Relaxed surfaces of DyCo2Ga (Pmma)

Miller indices refer to the conventional cell with roughly a = 4.9 Å, b = 4.0 Å, c = 6.7 Å. A slab's termination, or an adsorbate's site, needn't be the most stable one. Unless it was free, the lattice is the bulk crystal's, which may come from another functional.

A (001) slab (8 Co, 4 Dy and 4 Ga atoms), relaxed in r2SCAN:
16
Lattice="3.9516 0 0 0 4.8505 0 0 0 26.7162" pbc="T T F"
Ga 1.976 1.213 7.726
Dy 0 3.638 7.778
Co 0 1.213 9.396
Co 1.976 2.442 9.94
Co 1.976 4.834 9.94
Co 0 3.638 10.553
Dy 0 1.213 12.083
Ga 1.976 3.638 12.205
Ga 1.976 1.213 14.51
Dy 0 3.638 14.633
Co 0 1.213 16.163
Co 1.976 0.017 16.776
Co 1.976 2.408 16.776
Co 0 3.638 17.319
Dy 0 1.213 18.938
Ga 1.976 3.638 18.99
